Relaxed crystal structures

Pt3In2S2 (R-3m), relaxed in r2SCAN:
{"group": "R-3m", "cell": {"a": 5.912, "c": 13.428}, "sites": [["Pt", "9d", 0.5, 0, 0.5], ["In", "3b", 0, 0, 0.5], ["In", "3a", 0, 0, 0], ["S", "6c", 0, 0, 0.2843]]}

Ir3In2S2 (R-3m), relaxed in r2SCAN:
{"group": "R-3m", "cell": {"a": 5.668, "c": 13.622}, "sites": [["Ir", "9d", 0.5, 0, 0.5], ["In", "3b", 0, 0, 0.5], ["In", "3a", 0, 0, 0], ["S", "6c", 0, 0, 0.2859]]}

Pd3TlInS2 (R-3m), relaxed in r2SCAN:
{"group": "R-3m", "cell": {"a": 5.871, "c": 13.824}, "sites": [["Pd", "9d", 0.5, 0, 0.5], ["Tl", "3b", 0, 0, 0.5], ["In", "3a", 0, 0, 0], ["S", "6c", 0, 0, 0.2826]]}
